Relaxed structures: I4/m Nb5Se4(110) on Fm-3m Cu(110)

3 cells of Nb5Se4(110) on 8 of Cu(110), with [1-1-3] along [1-1-2]; the film is strained by +1.9% and −2.3% in the plane and +0.4% along its normal. The learned potential PET-MAD placed the film on the substrate, for up to three pairs of terminations. DFT then relaxed up to 6 Å on each side of the interface, with the rest of the substrate held and the rest of the film rigid, and the same atoms of each slab alone.

The strained slab of I4/m Nb5Se4(110) alone (30 Nb and 24 Se atoms), relaxed in r2SCAN+rVV10:
54
Lattice="5.0479 7.1388 0 -5.0479 7.1388 0 0 0 25.6" pbc="T T F"
Se -3.732 7.315 6.904
Se -0.367 7.317 6.905
Se 2.998 7.317 6.905
Se -0.367 3.288 7.436
Nb -2.047 5.288 7.378
Nb 1.315 5.287 7.378
Se -2.05 10.428 7.438
Se 1.316 10.43 7.44
Nb -0.369 12.427 7.379
Nb -0.366 1.075 8.791
Nb -2.051 8.215 8.791
Nb 1.316 8.216 8.791
Nb -3.732 5.99 9.386
Nb -0.367 5.991 9.386
Nb 2.998 5.991 9.386
Nb -2.049 3.666 9.623
Nb 1.315 3.666 9.622
Nb -0.368 10.805 9.623
Se -3.732 8.402 10.855
Se -0.367 8.403 10.854
Se 2.998 8.402 10.854
Nb -2.05 6.422 11.553
Nb 1.315 6.423 11.553
Nb -0.367 13.561 11.553
Se -0.367 4.343 11.679
Se 2.998 4.343 11.679
Se 1.316 11.482 11.679
Se -2.05 7.49 13.923
Se 1.315 7.49 13.923
Se 4.681 7.49 13.923
Nb -3.732 5.412 14.049
Nb -0.367 5.412 14.049
Nb 2.998 5.412 14.049
Se -2.049 3.43 14.683
Se 1.316 3.43 14.683
Se -0.366 10.569 14.683
Nb -3.731 8.191 15.938
Nb -0.366 8.191 15.938
Nb 2.999 8.191 15.938
Nb -2.049 5.821 16.222
Nb 1.316 5.822 16.222
Nb -0.366 12.96 16.222
Nb -0.365 3.557 16.746
Nb -2.048 10.696 16.746
Nb 1.317 10.696 16.746
Se -0.366 1.36 18.091
Se -2.048 8.499 18.091
Se 1.317 8.499 18.091
Nb -3.732 6.502 18.22
Nb -0.367 6.502 18.22
Nb 2.998 6.502 18.22
Se -2.05 4.476 18.66
Se 1.315 4.476 18.66
Se -0.367 11.615 18.66
